Relaxed crystal structures

K2LiCuF6 (Fm-3m), relaxed in r2SCAN+U:
{"group": "Fm-3m", "cell": {"a": 7.899}, "sites": [["K", "8c", 0.25, 0.25, 0.25], ["Li", "4a", 0, 0, 0], ["Cu", "4b", 0.5, 0.5, 0.5], ["F", "24e", 0.2599, 0, 0]]}

Ca2AlCrO5 (Ima2), relaxed in r2SCAN+U:
{"group": "Ima2", "cell": {"a": 14.132, "b": 5.616, "c": 5.336}, "sites": [["Ca", "8c", 0.1078, 0.031, 0], ["Al", "4b", 0.25, 0.578, 0.0391], ["Cr", "4a", 0, 0, 0.4907], ["O", "4b", 0.25, 0.6477, 0.3687], ["O", "8c", 0.0151, 0.7471, 0.243], ["O", "8c", 0.144, 0.0686, 0.474]]}

TlScCr2O8 (P-3m1), relaxed in r2SCAN+U:
{"group": "P-3m1", "cell": {"a": 5.571, "c": 7.453}, "sites": [["Tl", "1a", 0, 0, 0], ["Sc", "1b", 0, 0, 0.5], ["Cr", "2d", "1/3", "2/3", 0.2586], ["O", "2d", "1/3", "2/3", 0.0443], ["O", "6i", 0.1712, 0.8288, 0.3299]]}

TlScCr2O8 (C2/m), relaxed in r2SCAN+U:
{"group": "C2/m", "cell": {"a": 9.068, "b": 5.618, "c": 7.864, "beta": 93.68}, "sites": [["Tl", "2c", 0, 0, 0.5], ["Sc", "2a", 0, 0, 0], ["Cr", "4i", 0.3674, 0, 0.2157], ["O", "4i", 0.2228, 0, 0.0797], ["O", "4i", 0.3186, 0, 0.4073], ["O", "8j", 0.4676, 0.2425, 0.1863]]}

Sr2VCl6 (P21/c), relaxed in r2SCAN+U:
{"group": "P2_1/c", "cell": {"a": 6.519, "b": 7.533, "c": 11.245, "beta": 124.09}, "sites": [["Sr", "4e", 0.283, 0.1083, 0.746], ["V", "2a", 0, 0, 0], ["Cl", "4e", 0.1363, 0.0301, 0.253], ["Cl", "4e", 0.2126, 0.7025, 0.0566], ["Cl", "4e", 0.3754, 0.1654, 0.0558]]}

FeF2 (P42/mnm), relaxed in r2SCAN+U:
{"group": "P4_2/mnm", "cell": {"a": 4.705, "c": 3.322}, "sites": [["Fe", "2a", 0, 0, 0], ["F", "4f", 0.3006, 0.3006, 0]]}
